Relaxed surfaces of Ge2VO6 (Cmmm)

Miller indices refer to the conventional cell with roughly a = 6.3 Å, b = 6.2 Å, c = 8.7 Å. A slab's termination, or an adsorbate's site, needn't be the most stable one. Unless it was free, the lattice is the bulk crystal's, which may come from another functional.

A (110) slab (16 Ge, 48 O and 8 V atoms), relaxed in r2SCAN+U with the first 24 atoms held:
72
Lattice="-8.8446 0 0 -4.4223 -8.7206 0 0 0 22.9461" pbc="T T F"
V -8.861 -5.816 10.353
V -4.439 -5.816 10.353
V -8.861 -2.905 10.353
V -4.439 -2.905 10.353
Ge -4.439 0 10.353
Ge -0.017 0 10.353
O -12.419 -7.292 11.221
O -7.997 -7.292 11.221
O -7.974 -4.36 11.244
O -3.552 -4.36 11.244
O -7.997 -1.428 11.221
O -3.575 -1.428 11.221
O -10.217 -5.823 11.705
O -5.795 -5.823 11.705
O -10.217 -2.898 11.705
O -5.795 -2.898 11.705
O -5.793 0 11.702
O -1.37 0 11.702
Ge -11.08 -7.283 12.564
Ge -6.658 -7.283 12.564
Ge -6.658 -4.36 12.564
Ge -2.236 -4.36 12.564
Ge -6.658 -1.438 12.564
Ge -2.236 -1.438 12.564
O -10.49 -5.827 7.168
O -6.067 -5.827 7.167
O -6.062 -2.898 7.167
O -1.64 -2.898 7.166
O -6.053 -0.002 7.153
O -1.633 -0.002 7.152
Ge -10.976 -7.288 8.144
Ge -6.553 -7.287 8.143
Ge -10.975 -4.361 8.129
Ge -6.552 -4.361 8.128
Ge -6.552 -1.439 8.142
Ge -2.13 -1.439 8.142
O -7.646 -5.814 8.944
O -3.225 -5.814 8.945
O -7.647 -2.909 8.938
O -3.225 -2.91 8.937
O -7.65 0 8.915
O -3.227 0 8.917
O -9.78 -7.303 9.513
O -5.359 -7.303 9.513
O -9.802 -4.362 9.493
O -5.382 -4.361 9.495
O -5.358 -1.42 9.513
O -0.934 -1.421 9.511
O -12.013 -8.715 13.38
O -7.6 -8.709 13.383
O -7.579 -5.82 13.405
O -3.137 -5.832 13.396
O -7.546 -2.9 13.399
O -3.148 -2.889 13.377
O -9.892 -7.294 13.939
O -5.491 -7.311 13.953
O -9.894 -4.365 14.016
O -5.456 -4.425 14.012
O -5.474 -1.401 13.987
O -1.051 -1.418 13.962
Ge -0.059 -0.004 14.62
Ge -8.882 -8.714 14.67
V -8.808 -5.834 14.711
V -4.358 -5.795 14.815
V -8.718 -2.915 14.892
V -4.281 -2.889 14.888
O -8.45 -7.292 15.741
O -3.931 -7.273 15.659
O -8.206 -4.368 15.723
O -3.737 -4.31 15.736
O -8.345 -1.377 15.706
O -3.881 -1.39 15.716

A (110) slab (16 Ge, 48 O and 8 V atoms), relaxed in r2SCAN+U with the first 24 atoms held:
72
Lattice="-8.8446 0 0 -4.4223 -8.7206 0 0 0 22.9461" pbc="T T F"
O -8.135 -4.267 5.934
O -3.719 -4.267 5.93
O -8.358 -1.325 5.941
O -3.93 -1.324 5.944
O -8.359 -7.233 5.996
O -3.936 -7.232 6
V -8.703 -2.862 6.777
V -4.279 -2.861 6.774
V -8.778 -5.766 6.859
V -4.356 -5.765 6.861
Ge -8.901 -8.693 7.046
Ge -4.478 -8.693 7.045
O -9.899 -7.301 7.719
O -5.478 -7.303 7.72
O -9.859 -4.398 7.65
O -5.438 -4.398 7.652
O -5.468 -1.406 7.702
O -1.045 -1.407 7.704
O -12.012 -8.711 8.285
O -7.591 -8.712 8.286
O -7.554 -5.82 8.268
O -3.129 -5.82 8.268
O -7.548 -2.891 8.274
O -3.126 -2.891 8.272
Ge -11.086 -7.27 9.128
Ge -6.665 -7.271 9.128
Ge -6.632 -4.357 9.067
Ge -2.21 -4.357 9.066
Ge -6.652 -1.454 9.111
Ge -2.23 -1.454 9.112
O -10.21 -5.813 9.941
O -5.789 -5.813 9.941
O -10.198 -2.915 9.931
O -5.776 -2.914 9.931
O -5.789 -0.004 9.963
O -1.368 -0.004 9.964
O -7.952 -4.363 10.436
O -3.53 -4.363 10.435
O -12.406 -7.291 10.486
O -7.984 -7.291 10.487
O -7.979 -1.431 10.481
O -3.556 -1.431 10.481
V -8.841 -5.8 11.324
V -4.419 -5.8 11.324
V -8.834 -2.921 11.321
V -4.411 -2.922 11.321
Ge -4.443 -0.004 11.325
Ge -0.021 -0.004 11.324
O -9.783 -7.297 12.153
O -5.361 -7.297 12.153
O -9.804 -4.36 12.174
O -5.382 -4.361 12.174
O -5.359 -1.431 12.152
O -0.937 -1.431 12.152
O -7.648 -5.808 12.742
O -3.225 -5.808 12.741
O -7.646 -2.917 12.742
O -3.224 -2.917 12.742
O -7.653 -0.003 12.773
O -3.231 -0.003 12.773
Ge -10.966 -7.291 13.53
Ge -6.543 -7.291 13.53
Ge -10.966 -4.364 13.549
Ge -6.543 -4.364 13.549
Ge -6.542 -1.438 13.53
Ge -2.119 -1.438 13.53
O -10.478 -5.83 14.505
O -6.055 -5.83 14.505
O -6.055 -2.899 14.506
O -1.633 -2.899 14.506
O -6.033 -0.004 14.517
O -1.61 -0.004 14.517

A (110) slab with OH added as an adsorbate (16 Ge, 1 H, 49 O and 8 V atoms, net moment 1 μB), relaxed in r2SCAN+U with the first 24 atoms held:
74
Lattice="-8.8446 0 0 -4.4223 -8.7206 0 0 0 22.9461" pbc="T T F"
O -10.487 -5.832 5.946
O -6.065 -5.831 5.945
O -6.063 -2.903 5.945
O -1.641 -2.903 5.945
O -6.054 -0.007 5.931
O -1.633 -0.007 5.93
Ge -10.975 -7.291 6.921
Ge -6.553 -7.291 6.921
Ge -10.974 -4.366 6.906
Ge -6.552 -4.366 6.906
Ge -6.553 -1.443 6.921
Ge -2.131 -1.442 6.921
O -7.647 -5.813 7.719
O -3.224 -5.812 7.721
O -7.648 -2.908 7.717
O -3.226 -2.908 7.717
O -7.65 -0.001 7.693
O -3.228 -0.001 7.694
O -9.781 -7.303 8.291
O -5.358 -7.303 8.291
O -9.803 -4.361 8.272
O -5.381 -4.362 8.272
O -5.358 -1.421 8.291
O -0.936 -1.421 8.291
V -8.845 -5.796 9.123
V -4.431 -5.793 9.137
V -8.841 -2.918 9.13
V -4.421 -2.921 9.14
Ge -4.451 -0.007 9.13
Ge -0.022 -0.001 9.121
O -12.411 -7.284 9.964
O -7.989 -7.288 9.96
O -7.965 -4.36 10.014
O -3.533 -4.357 10.027
O -7.989 -1.433 9.965
O -3.56 -1.438 9.976
O -10.212 -5.803 10.52
O -5.796 -5.788 10.51
O -10.201 -2.918 10.541
O -5.786 -2.921 10.532
O -5.79 -0.015 10.489
O -1.367 -0.007 10.478
Ge -11.078 -7.272 11.297
Ge -6.66 -7.262 11.288
Ge -2.228 -1.454 11.341
Ge -2.209 -4.356 11.408
Ge -6.67 -4.328 11.429
Ge -6.691 -1.485 11.358
O -12.007 -8.703 12.125
O -7.591 -8.711 12.137
O -7.561 -5.827 12.165
O -3.138 -5.817 12.192
O -7.603 -2.896 12.208
O -3.12 -2.89 12.209
O -9.906 -7.294 12.725
O -5.475 -7.292 12.689
O -5.473 -1.42 12.742
O -1.026 -1.387 12.75
O -9.847 -4.421 12.85
O -5.444 -4.403 12.853
Ge -4.469 -8.693 13.346
Ge -8.911 -8.697 13.366
V -8.74 -5.782 13.582
V -4.365 -5.785 13.591
V -4.289 -2.855 13.695
V -8.842 -2.874 13.892
O -3.965 -7.276 14.446
O -8.339 -7.242 14.438
O -8.18 -1.363 14.409
O -7.995 -4.265 14.45
O -3.707 -4.287 14.537
O -3.961 -1.316 14.503
H -2.01 -3.611 15.032
O -10.198 -2.892 15.02

A (110) slab with O added as an adsorbate (16 Ge, 49 O and 8 V atoms), relaxed in r2SCAN+U with the first 24 atoms held:
73
Lattice="-8.8446 0 0 -4.4223 -8.7206 0 0 0 22.9461" pbc="T T F"
O -10.487 -5.832 5.946
O -6.065 -5.831 5.945
O -6.063 -2.903 5.945
O -1.641 -2.903 5.945
O -6.054 -0.007 5.931
O -1.633 -0.007 5.93
Ge -10.975 -7.291 6.921
Ge -6.553 -7.291 6.921
Ge -10.974 -4.366 6.906
Ge -6.552 -4.366 6.906
Ge -6.553 -1.443 6.921
Ge -2.131 -1.442 6.921
O -7.647 -5.813 7.719
O -3.224 -5.812 7.721
O -7.648 -2.908 7.717
O -3.226 -2.908 7.717
O -7.65 -0.001 7.693
O -3.228 -0.001 7.694
O -9.781 -7.303 8.291
O -5.358 -7.303 8.291
O -9.803 -4.361 8.272
O -5.381 -4.362 8.272
O -5.358 -1.421 8.291
O -0.936 -1.421 8.291
Ge -4.449 -8.718 9.127
V -8.845 -5.798 9.129
V -4.426 -5.798 9.133
V -8.844 -2.921 9.13
V -4.423 -2.921 9.137
Ge -4.445 -0.002 9.126
O -12.408 -7.283 9.967
O -7.992 -7.286 9.969
O -7.96 -4.364 10.013
O -3.533 -4.367 10.019
O -7.986 -1.429 9.962
O -3.561 -1.433 9.967
O -5.793 -8.717 10.487
O -10.204 -5.807 10.538
O -5.8 -5.805 10.527
O -10.206 -2.916 10.517
O -5.784 -2.926 10.519
O -5.786 -0.002 10.492
Ge -11.086 -7.268 11.326
Ge -6.681 -7.258 11.328
Ge -6.67 -1.464 11.318
Ge -2.228 -1.458 11.331
Ge -6.654 -4.361 11.417
Ge -2.218 -4.349 11.403
O -12.018 -8.703 12.136
O -3.177 -0.004 12.136
O -7.604 -5.824 12.203
O -3.121 -5.824 12.204
O -7.577 -2.888 12.155
O -3.153 -2.893 12.168
O -9.863 -7.32 12.741
O -5.504 -7.3 12.737
O -5.5 -1.443 12.737
O -1.058 -1.402 12.748
O -5.459 -4.404 12.85
O -9.881 -4.314 12.853
Ge -4.499 -0.046 13.345
Ge -4.488 -8.69 13.378
V -4.357 -5.791 13.618
V -8.897 -5.722 13.591
V -4.287 -2.906 13.687
V -8.685 -2.826 13.696
O -8.165 -7.422 14.537
O -3.932 -7.248 14.452
O -3.706 -4.308 14.531
O -8.106 -4.221 14.493
O -3.931 -1.376 14.48
O -8.344 -1.277 14.508
O -9.208 -6.631 15.109

A (110) slab with O added as an adsorbate (16 Ge, 49 O and 8 V atoms), relaxed in r2SCAN+U with the first 24 atoms held:
73
Lattice="-8.8446 0 0 -4.4223 -8.7206 0 0 0 22.9461" pbc="T T F"
O -10.487 -5.832 5.946
O -6.065 -5.831 5.945
O -6.063 -2.903 5.945
O -1.641 -2.903 5.945
O -6.054 -0.007 5.931
O -1.633 -0.007 5.93
Ge -10.975 -7.291 6.921
Ge -6.553 -7.291 6.921
Ge -10.974 -4.366 6.906
Ge -6.552 -4.366 6.906
Ge -6.553 -1.443 6.921
Ge -2.131 -1.442 6.921
O -7.647 -5.813 7.719
O -3.224 -5.812 7.721
O -7.648 -2.908 7.717
O -3.226 -2.908 7.717
O -7.65 -0.001 7.693
O -3.228 -0.001 7.694
O -9.781 -7.303 8.291
O -5.358 -7.303 8.291
O -9.803 -4.361 8.272
O -5.381 -4.362 8.272
O -5.358 -1.421 8.291
O -0.936 -1.421 8.291
V -8.846 -5.793 9.126
V -4.43 -5.795 9.13
V -8.841 -2.916 9.135
V -4.424 -2.916 9.136
Ge -4.455 -0.003 9.136
Ge -0.016 -0.006 9.12
O -12.419 -7.285 9.964
O -7.982 -7.282 9.971
O -7.962 -4.363 10.017
O -3.537 -4.362 10.017
O -7.985 -1.433 9.963
O -3.556 -1.433 9.971
O -10.217 -5.811 10.513
O -5.809 -5.789 10.525
O -10.209 -2.923 10.537
O -5.764 -2.902 10.511
O -5.791 -0.006 10.502
O -1.356 -0.024 10.487
Ge -11.093 -7.269 11.31
Ge -6.63 -7.286 11.279
Ge -2.246 -1.471 11.342
Ge -2.229 -4.367 11.396
Ge -6.648 -4.287 11.413
Ge -6.699 -1.486 11.38
O -12.025 -8.7 12.127
O -7.599 -8.705 12.124
O -7.579 -5.817 12.192
O -3.157 -5.818 12.181
O -7.57 -2.898 12.201
O -3.132 -2.902 12.208
O -5.494 -7.299 12.714
O -5.467 -1.399 12.747
O -9.925 -7.264 12.754
O -9.853 -4.43 12.816
O -5.455 -4.402 12.838
O -1.061 -1.398 12.771
Ge -8.911 -8.682 13.362
Ge -4.464 -8.692 13.379
V -8.692 -5.733 13.545
V -4.367 -5.768 13.609
V -4.29 -2.841 13.719
V -9.055 -2.832 13.97
O -3.943 -7.252 14.44
O -8.317 -7.197 14.398
O -8.108 -4.449 14.485
O -8.277 -1.316 14.456
O -3.94 -1.285 14.504
O -3.787 -4.275 14.559
O -10.181 -2.966 15.05

A (110) slab with O added as an adsorbate (16 Ge, 49 O and 8 V atoms), relaxed in r2SCAN+U with the first 24 atoms held:
73
Lattice="-8.8446 0 0 -4.4223 -8.7206 0 0 0 22.9461" pbc="T T F"
O -10.487 -5.832 5.946
O -6.065 -5.831 5.945
O -6.063 -2.903 5.945
O -1.641 -2.903 5.945
O -6.054 -0.007 5.931
O -1.633 -0.007 5.93
Ge -10.975 -7.291 6.921
Ge -6.553 -7.291 6.921
Ge -10.974 -4.366 6.906
Ge -6.552 -4.366 6.906
Ge -6.553 -1.443 6.921
Ge -2.131 -1.442 6.921
O -7.647 -5.813 7.719
O -3.224 -5.812 7.721
O -7.648 -2.908 7.717
O -3.226 -2.908 7.717
O -7.65 -0.001 7.693
O -3.228 -0.001 7.694
O -9.781 -7.303 8.291
O -5.358 -7.303 8.291
O -9.803 -4.361 8.272
O -5.381 -4.362 8.272
O -5.358 -1.421 8.291
O -0.936 -1.421 8.291
Ge -4.447 -8.718 9.124
V -8.838 -5.801 9.121
V -4.429 -5.789 9.144
V -8.843 -2.917 9.121
V -4.431 -2.922 9.148
Ge -4.447 -0.005 9.127
O -12.406 -7.281 9.97
O -7.989 -7.287 9.972
O -7.971 -4.365 10.005
O -3.522 -4.364 10.036
O -7.994 -1.432 9.952
O -3.556 -1.431 9.97
O -5.783 -8.703 10.508
O -10.221 -5.817 10.519
O -5.788 -5.79 10.546
O -10.217 -2.895 10.513
O -5.769 -2.931 10.514
O -5.789 -0.035 10.477
Ge -11.049 -7.314 11.278
Ge -6.669 -7.245 11.339
Ge -2.244 -1.438 11.324
Ge -11.001 -4.341 11.381
Ge -6.707 -4.328 11.445
Ge -6.721 -1.515 11.355
O -12.028 -8.719 12.109
O -7.604 -8.714 12.15
O -7.581 -5.828 12.188
O -3.165 -5.828 12.185
O -7.575 -2.902 12.195
O -3.152 -2.908 12.198
O -9.933 -7.291 12.731
O -5.466 -1.405 12.715
O -1.079 -1.417 12.739
O -5.492 -7.296 12.788
O -9.883 -4.375 12.82
O -5.451 -4.377 12.872
Ge -8.929 -8.705 13.374
Ge -0.041 -0.021 13.369
V -4.246 -5.81 13.562
V -4.358 -2.889 13.591
V -8.737 -5.794 13.68
V -9.145 -2.881 14.005
O -3.847 -7.247 14.412
O -8.385 -7.354 14.476
O -3.708 -4.505 14.481
O -4.006 -1.467 14.492
O -8.33 -1.321 14.47
O -8.191 -4.382 14.552
O -10.313 -2.916 15.05

A (110) slab with O2H added as an adsorbate (16 Ge, 1 H, 50 O and 8 V atoms, net moment 1 μB), relaxed in r2SCAN+U with the first 24 atoms held:
75
Lattice="-8.8446 0 0 -4.4223 -8.7206 0 0 0 22.9461" pbc="T T F"
O -10.487 -5.832 5.946
O -6.065 -5.831 5.945
O -6.063 -2.903 5.945
O -1.641 -2.903 5.945
O -6.054 -0.007 5.931
O -1.633 -0.007 5.93
Ge -10.975 -7.291 6.921
Ge -6.553 -7.291 6.921
Ge -10.974 -4.366 6.906
Ge -6.552 -4.366 6.906
Ge -6.553 -1.443 6.921
Ge -2.131 -1.442 6.921
O -7.647 -5.813 7.719
O -3.224 -5.812 7.721
O -7.648 -2.908 7.717
O -3.226 -2.908 7.717
O -7.65 -0.001 7.693
O -3.228 -0.001 7.694
O -9.781 -7.303 8.291
O -5.358 -7.303 8.291
O -9.803 -4.361 8.272
O -5.381 -4.362 8.272
O -5.358 -1.421 8.291
O -0.936 -1.421 8.291
V -8.845 -5.797 9.125
V -4.43 -5.794 9.137
V -8.842 -2.92 9.131
V -4.42 -2.921 9.138
Ge -4.449 -0.007 9.129
Ge -0.023 -0.001 9.121
O -12.412 -7.284 9.962
O -7.99 -7.29 9.962
O -7.966 -4.36 10.021
O -3.539 -4.354 10.032
O -7.99 -1.434 9.966
O -3.562 -1.441 9.981
O -10.218 -5.802 10.51
O -5.797 -5.794 10.504
O -10.205 -2.918 10.541
O -5.801 -2.916 10.528
O -5.789 -0.01 10.483
O -1.367 -0.009 10.481
Ge -11.081 -7.264 11.296
Ge -6.66 -7.265 11.292
Ge -6.683 -1.473 11.345
Ge -2.228 -1.46 11.349
Ge -2.212 -4.359 11.412
Ge -6.657 -4.337 11.424
O -12.007 -8.7 12.11
O -7.589 -8.717 12.141
O -7.557 -5.831 12.167
O -3.137 -5.821 12.198
O -7.615 -2.89 12.214
O -3.11 -2.898 12.231
O -9.903 -7.296 12.717
O -5.479 -7.286 12.692
O -5.477 -1.42 12.738
O -9.82 -4.438 12.822
O -5.451 -4.373 12.833
O -1.021 -1.389 12.754
Ge -4.465 -8.689 13.332
Ge -8.914 -8.702 13.365
V -8.747 -5.787 13.577
V -4.364 -5.788 13.616
V -4.3 -2.87 13.709
V -8.75 -2.876 13.852
O -8.343 -7.255 14.433
O -3.956 -7.297 14.443
O -8.163 -1.337 14.415
O -7.984 -4.284 14.457
O -3.967 -1.325 14.506
O -3.858 -4.326 14.597
O -10.294 -2.927 14.858
O -9.635 -2.858 16.111
H -9.629 -1.901 16.289

A (110) slab with O2H added as an adsorbate (16 Ge, 1 H, 50 O and 8 V atoms, net moment 1 μB), relaxed in r2SCAN+U with the first 24 atoms held:
75
Lattice="-8.8446 0 0 -4.4223 -8.7206 0 0 0 22.9461" pbc="T T F"
O -10.487 -5.832 5.946
O -6.065 -5.831 5.945
O -6.063 -2.903 5.945
O -1.641 -2.903 5.945
O -6.054 -0.007 5.931
O -1.633 -0.007 5.93
Ge -10.975 -7.291 6.921
Ge -6.553 -7.291 6.921
Ge -10.974 -4.366 6.906
Ge -6.552 -4.366 6.906
Ge -6.553 -1.443 6.921
Ge -2.131 -1.442 6.921
O -7.647 -5.813 7.719
O -3.224 -5.812 7.721
O -7.648 -2.908 7.717
O -3.226 -2.908 7.717
O -7.65 -0.001 7.693
O -3.228 -0.001 7.694
O -9.781 -7.303 8.291
O -5.358 -7.303 8.291
O -9.803 -4.361 8.272
O -5.381 -4.362 8.272
O -5.358 -1.421 8.291
O -0.936 -1.421 8.291
V -8.846 -5.797 9.125
V -4.43 -5.795 9.136
V -8.843 -2.919 9.132
V -4.42 -2.921 9.137
Ge -4.449 -0.006 9.129
Ge -0.023 -0.001 9.122
O -12.412 -7.285 9.963
O -7.99 -7.289 9.963
O -7.966 -4.36 10.021
O -3.539 -4.354 10.032
O -7.991 -1.433 9.967
O -3.562 -1.441 9.981
O -10.219 -5.803 10.508
O -5.797 -5.794 10.503
O -10.206 -2.918 10.54
O -5.801 -2.916 10.526
O -5.789 -0.01 10.483
O -1.369 -0.008 10.479
Ge -11.08 -7.264 11.298
Ge -6.661 -7.265 11.293
Ge -6.681 -1.473 11.345
Ge -2.229 -1.458 11.348
Ge -2.214 -4.36 11.41
Ge -6.655 -4.337 11.422
O -12.005 -8.701 12.114
O -7.589 -8.717 12.143
O -7.554 -5.83 12.169
O -3.137 -5.821 12.199
O -7.616 -2.89 12.211
O -3.108 -2.898 12.232
O -9.901 -7.295 12.716
O -5.477 -7.287 12.692
O -5.474 -1.422 12.737
O -1.019 -1.386 12.748
O -9.818 -4.441 12.815
O -5.448 -4.37 12.829
Ge -4.465 -8.689 13.334
Ge -8.914 -8.701 13.367
V -8.745 -5.781 13.581
V -4.364 -5.788 13.617
V -4.295 -2.87 13.709
V -8.758 -2.873 13.841
O -8.342 -7.252 14.433
O -3.954 -7.297 14.444
O -8.168 -1.346 14.417
O -7.995 -4.276 14.466
O -3.969 -1.323 14.508
O -3.865 -4.328 14.6
O -10.312 -2.931 14.835
O -9.748 -2.884 16.139
H -1.016 -1.947 16.373

A (110) slab with O2H added as an adsorbate (16 Ge, 1 H, 50 O and 8 V atoms, net moment 3 μB), relaxed in r2SCAN+U with the first 24 atoms held:
75
Lattice="-8.8446 0 0 -4.4223 -8.7206 0 0 0 22.9461" pbc="T T F"
O -10.487 -5.832 5.946
O -6.065 -5.831 5.945
O -6.063 -2.903 5.945
O -1.641 -2.903 5.945
O -6.054 -0.007 5.931
O -1.633 -0.007 5.93
Ge -10.975 -7.291 6.921
Ge -6.553 -7.291 6.921
Ge -10.974 -4.366 6.906
Ge -6.552 -4.366 6.906
Ge -6.553 -1.443 6.921
Ge -2.131 -1.442 6.921
O -7.647 -5.813 7.719
O -3.224 -5.812 7.721
O -7.648 -2.908 7.717
O -3.226 -2.908 7.717
O -7.65 -0.001 7.693
O -3.228 -0.001 7.694
O -9.781 -7.303 8.291
O -5.358 -7.303 8.291
O -9.803 -4.361 8.272
O -5.381 -4.362 8.272
O -5.358 -1.421 8.291
O -0.936 -1.421 8.291
Ge -4.45 -8.72 9.13
V -8.847 -5.799 9.118
V -4.432 -5.791 9.14
V -8.838 -2.912 9.125
V -4.424 -2.918 9.148
Ge -4.444 -0.01 9.126
O -12.415 -7.282 9.982
O -7.996 -7.291 9.958
O -7.978 -4.364 10.015
O -3.527 -4.358 10.031
O -7.985 -1.428 9.957
O -3.564 -1.437 9.986
O -10.228 -5.821 10.509
O -5.802 -5.793 10.51
O -10.203 -2.883 10.519
O -5.798 -2.924 10.513
O -5.785 -0.019 10.488
O -1.373 0 10.5
Ge -11.065 -7.295 11.301
Ge -6.694 -7.25 11.309
Ge -6.678 -1.48 11.345
Ge -6.686 -4.35 11.428
Ge -11.013 -4.334 11.369
Ge -2.227 -1.444 11.369
O -7.601 -0.003 12.127
O -7.602 -8.712 12.152
O -7.584 -5.843 12.186
O -3.13 -5.806 12.206
O -7.61 -2.88 12.17
O -3.101 -2.908 12.217
O -5.478 -7.293 12.692
O -9.752 -4.402 12.717
O -5.473 -1.438 12.74
O -9.935 -7.311 12.753
O -5.465 -4.351 12.827
O -1.053 -1.4 12.816
V -4.401 -5.861 13.449
Ge -4.499 -0.003 13.382
Ge -0.027 -0.001 13.414
V -8.799 -5.775 13.679
V -4.293 -2.92 13.691
V -8.737 -2.938 13.795
O -7.85 -4.28 14.359
O -8.183 -1.437 14.438
O -8.36 -7.275 14.45
O -4.01 -7.328 14.491
O -3.832 -4.433 14.546
O -3.938 -1.38 14.485
O -10.067 -3.36 15.022
H -11.177 -4.834 15.105
O -10.185 -4.767 15.223

A (110) slab with O2H added as an adsorbate (16 Ge, 1 H, 50 O and 8 V atoms, net moment 1 μB), relaxed in r2SCAN+U with the first 24 atoms held:
75
Lattice="-8.8446 0 0 -4.4223 -8.7206 0 0 0 22.9461" pbc="T T F"
O -10.487 -5.832 5.946
O -6.065 -5.831 5.945
O -6.063 -2.903 5.945
O -1.641 -2.903 5.945
O -6.054 -0.007 5.931
O -1.633 -0.007 5.93
Ge -10.975 -7.291 6.921
Ge -6.553 -7.291 6.921
Ge -10.974 -4.366 6.906
Ge -6.552 -4.366 6.906
Ge -6.553 -1.443 6.921
Ge -2.131 -1.442 6.921
O -7.647 -5.813 7.719
O -3.224 -5.812 7.721
O -7.648 -2.908 7.717
O -3.226 -2.908 7.717
O -7.65 -0.001 7.693
O -3.228 -0.001 7.694
O -9.781 -7.303 8.291
O -5.358 -7.303 8.291
O -9.803 -4.361 8.272
O -5.381 -4.362 8.272
O -5.358 -1.421 8.291
O -0.936 -1.421 8.291
V -8.847 -5.798 9.125
V -4.429 -5.793 9.133
V -8.841 -2.919 9.129
V -4.421 -2.92 9.14
Ge -4.449 -0.006 9.131
Ge -0.023 -0.001 9.122
O -12.411 -7.282 9.957
O -7.992 -7.289 9.968
O -7.964 -4.361 10.014
O -3.536 -4.358 10.028
O -7.99 -1.434 9.966
O -3.558 -1.438 9.978
O -10.215 -5.802 10.52
O -5.798 -5.796 10.516
O -10.205 -2.922 10.535
O -5.785 -2.919 10.529
O -5.789 -0.013 10.487
O -1.372 -0.002 10.478
Ge -11.088 -7.27 11.299
Ge -6.663 -7.263 11.305
Ge -2.22 -1.456 11.337
Ge -2.21 -4.357 11.412
Ge -6.661 -4.338 11.416
Ge -6.687 -1.473 11.353
O -12.019 -8.691 12.112
O -7.582 -8.719 12.152
O -7.57 -5.821 12.178
O -3.145 -5.817 12.191
O -7.586 -2.901 12.198
O -3.117 -2.889 12.213
O -9.909 -7.292 12.719
O -5.482 -7.299 12.712
O -5.468 -1.422 12.74
O -0.98 -1.403 12.712
O -5.456 -4.402 12.85
O -9.86 -4.407 12.856
Ge -8.919 -8.689 13.366
Ge -4.469 -8.7 13.379
V -8.765 -5.766 13.592
V -4.365 -5.792 13.597
V -4.303 -2.878 13.678
V -8.77 -2.83 13.829
O -8.021 -1.356 14.316
O -3.943 -7.268 14.45
O -8.353 -7.236 14.44
O -8.075 -4.257 14.502
O -3.738 -4.272 14.52
O -3.969 -1.294 14.522
O -10.104 -2.532 15.049
H -2.493 -1.139 15.19
O -1.507 -1.183 15.353

A (110) slab with O2H added as an adsorbate (16 Ge, 1 H, 50 O and 8 V atoms, net moment 1 μB), relaxed in r2SCAN+U with the first 24 atoms held:
75
Lattice="-8.8446 0 0 -4.4223 -8.7206 0 0 0 22.9461" pbc="T T F"
O -10.487 -5.832 5.946
O -6.065 -5.831 5.945
O -6.063 -2.903 5.945
O -1.641 -2.903 5.945
O -6.054 -0.007 5.931
O -1.633 -0.007 5.93
Ge -10.975 -7.291 6.921
Ge -6.553 -7.291 6.921
Ge -10.974 -4.366 6.906
Ge -6.552 -4.366 6.906
Ge -6.553 -1.443 6.921
Ge -2.131 -1.442 6.921
O -7.647 -5.813 7.719
O -3.224 -5.812 7.721
O -7.648 -2.908 7.717
O -3.226 -2.908 7.717
O -7.65 -0.001 7.693
O -3.228 -0.001 7.694
O -9.781 -7.303 8.291
O -5.358 -7.303 8.291
O -9.803 -4.361 8.272
O -5.381 -4.362 8.272
O -5.358 -1.421 8.291
O -0.936 -1.421 8.291
V -8.849 -5.798 9.121
V -4.429 -5.794 9.139
V -8.841 -2.913 9.129
V -4.421 -2.924 9.142
Ge -4.449 -0.008 9.126
Ge -0.025 0 9.127
O -12.415 -7.284 9.978
O -7.994 -7.291 9.955
O -7.973 -4.36 10.016
O -3.528 -4.361 10.028
O -7.982 -1.429 9.963
O -3.568 -1.438 9.981
O -10.218 -5.814 10.514
O -5.804 -5.794 10.505
O -10.208 -2.899 10.519
O -5.786 -2.927 10.526
O -5.784 -0.006 10.499
O -1.376 -0.01 10.483
Ge -11.081 -7.268 11.319
Ge -6.686 -7.257 11.297
Ge -6.663 -1.474 11.342
Ge -2.234 -1.453 11.345
Ge -6.682 -4.354 11.419
Ge -11.03 -4.349 11.395
O -12.01 -8.715 12.136
O -7.602 -8.713 12.139
O -7.576 -5.84 12.181
O -3.12 -5.8 12.214
O -7.585 -2.877 12.181
O -3.112 -2.904 12.21
O -5.472 -7.316 12.666
O -9.743 -4.376 12.743
O -9.927 -7.293 12.764
O -5.443 -4.402 12.829
O -5.464 -1.427 12.751
O -1.06 -1.411 12.789
Ge -8.911 -8.7 13.372
Ge -4.48 -8.714 13.355
V -4.407 -5.816 13.551
V -8.774 -5.759 13.677
V -4.266 -2.876 13.708
V -8.726 -2.922 13.792
O -8.332 -7.254 14.448
O -7.825 -4.257 14.356
O -8.216 -1.385 14.423
O -4.02 -7.284 14.464
O -3.925 -1.338 14.495
O -3.762 -4.342 14.558
H -11.124 -4.792 15.147
O -10.019 -3.325 15.057
O -10.136 -4.729 15.264
